Relaxed surfaces of SPK5 (P63/mmc)

Miller indices refer to the conventional cell with roughly a = 5.4 Å, c = 18.7 Å. A slab's termination, or an adsorbate's site, needn't be the most stable one. Unless it was free, the lattice is the bulk crystal's, which may come from another functional.

A (10-10) slab (30 K, 6 P and 6 S atoms), relaxed in r2SCAN+rVV10:
42
Lattice="5.4523 0 0 0 18.6329 0 0 0 31.2995" pbc="T T F"
K 2.726 13.975 7.745
K 0 10.534 9.624
P 0 13.975 9.555
K 0 17.415 9.624
K 2.726 2.929 10.611
K 2.726 6.388 10.611
S 2.726 9.404 11.118
K 2.726 12.41 11.112
K 2.726 15.539 11.112
S 2.726 18.546 11.118
P 0 4.658 12.063
K 0 1.098 12.488
K 0 8.218 12.488
K 0 13.975 12.733
K 2.726 4.658 13.742
K 2.726 10.428 14.182
K 2.726 17.522 14.182
P 2.726 13.975 14.337
K 0 3.04 15.464
K 0 6.276 15.464
S 0 0 15.65
S 0 9.316 15.65
K 0 12.356 15.836
K 0 15.593 15.836
P 2.726 4.658 16.963
K 2.726 1.111 17.118
K 2.726 8.205 17.118
K 2.726 13.975 17.558
K 0 4.658 18.567
K 0 10.415 18.811
K 0 17.535 18.811
P 0 13.975 19.237
S 2.726 0.087 20.181
K 2.726 3.094 20.188
K 2.726 6.223 20.188
S 2.726 9.229 20.181
K 2.726 12.245 20.688
K 2.726 15.704 20.688
K 0 1.218 21.676
P 0 4.658 21.745
K 0 8.099 21.676
K 2.726 4.658 23.554

A (0001) slab (10 K, 2 P and 2 S atoms), relaxed in r2SCAN+rVV10 with the first 6 atoms held:
14
Lattice="5.4523 0 0 -2.7262 4.7219 0 0 0 32.2401" pbc="T T F"
K 0 3.148 12.949
S 0 0 14.047
K 2.726 1.574 15.144
K 0 0 17.096
P 2.726 1.574 18.705
K 0 3.148 18.705
K 0 0 7.644
K 2.726 1.574 9.421
P 0 3.148 9.422
K 0 0 10.989
K 0 0 20.32
K 2.726 1.574 22.253
S 0 0 23.385
K 0 3.148 24.306

A (20-21) slab (50 K, 10 P and 10 S atoms), relaxed in r2SCAN+rVV10 with the first 38 atoms held:
70
Lattice="5.4523 0 0 2.7262 37.5638 0 0 0 30.3367" pbc="T T F"
P 2.726 12.875 12.017
K 5.452 25.848 12.074
K 5.452 1.839 12.205
K 2.726 16.408 12.464
K 5.452 5.03 12.609
K 5.452 31.558 12.797
S 5.452 8.055 12.993
K 2.726 22.117 13.188
K 5.452 11.081 13.376
K 5.452 37.267 13.521
K 5.452 14.272 13.78
K 2.726 27.827 13.911
P 2.726 3.236 13.969
S 5.452 17.298 14.164
K 2.726 6.769 14.416
P 2.726 31.36 14.359
K 5.452 20.324 14.547
K 2.726 34.893 14.807
K 5.452 23.515 14.951
K 2.726 12.479 15.14
S 5.452 26.541 15.335
K 5.452 3.038 15.53
K 5.452 29.566 15.718
K 2.726 18.189 15.863
K 5.452 32.757 16.123
K 5.452 8.748 16.254
P 2.726 21.721 16.311
S 5.452 35.783 16.506
P 5.452 12.281 16.701
K 2.726 25.254 16.758
K 2.726 1.245 16.889
K 5.452 15.814 17.149
K 2.726 4.436 17.294
K 2.726 30.964 17.482
S 2.726 7.462 17.677
K 5.452 21.524 17.872
K 2.726 10.488 18.06
K 2.726 36.674 18.205
K 2.726 32.206 7.893
K 5.452 17.667 8.057
K 2.726 14.792 9.29
K 5.452 28.501 9.408
S 2.726 17.85 9.638
P 5.452 31.97 9.676
K 2.726 20.911 9.81
K 2.726 24.226 10.149
K 5.452 12.379 10.251
K 5.452 35.436 10.283
S 2.726 27.183 10.772
K 2.726 30.209 11.045
K 5.452 18.836 11.361
P 5.452 22.298 11.425
K 2.726 33.354 11.44
K 2.726 9.204 11.705
S 2.726 36.353 11.922
K 2.726 13.756 18.527
P 5.452 2.678 18.648
K 5.452 27.008 18.552
S 2.726 16.753 18.699
P 5.452 30.173 18.843
K 5.452 6.127 19.008
K 2.726 19.733 19.24
K 2.726 22.838 19.679
S 2.726 25.811 19.942
K 2.726 2.409 20.43
K 5.452 17.677 20.402
K 2.726 28.974 20.441
P 5.452 21.031 20.989
K 5.452 24.631 21.307
K 2.726 20.851 22.792

A (10-11) slab (30 K, 6 P and 6 S atoms), relaxed in r2SCAN+rVV10 with the first 20 atoms held:
42
Lattice="5.4523 0 0 2.7262 19.2219 0 0 0 30.7053" pbc="T T F"
P 2.726 1.809 12.245
K 2.726 15.065 12.357
K 5.452 9.668 12.613
K 2.726 5.261 13.12
K 5.452 12.786 13.403
K 5.452 1.422 13.771
S 5.452 15.742 14.152
K 2.726 10.84 14.534
K 5.452 18.699 14.902
K 5.452 7.001 15.185
K 2.726 2.595 15.692
K 2.726 16.419 15.948
P 5.452 10.453 16.06
S 2.726 5.551 16.441
P 5.452 0.649 16.822
K 5.452 13.905 16.934
K 2.726 8.508 17.19
K 5.452 4.101 17.697
K 2.726 11.626 17.98
K 2.726 0.262 18.348
K 5.452 16.81 8.141
K 2.726 13.824 9.014
K 5.452 11.237 9.566
S 2.726 16.841 9.751
K 5.452 0.608 10.343
K 2.726 8.034 10.774
K 5.452 3.834 11.082
P 2.726 11.487 11.339
K 5.452 17.595 11.582
S 5.452 6.719 11.953
S 2.726 14.636 18.556
K 5.452 10.093 19.537
K 2.726 17.513 19.482
K 2.726 5.682 19.678
K 5.452 1.338 20.297
P 2.726 8.802 20.395
K 5.452 15.282 20.406
S 5.452 4.274 20.901
P 5.452 18.615 21.378
K 5.452 7.324 21.763
K 2.726 2.924 22.11
K 2.726 18.179 23.141
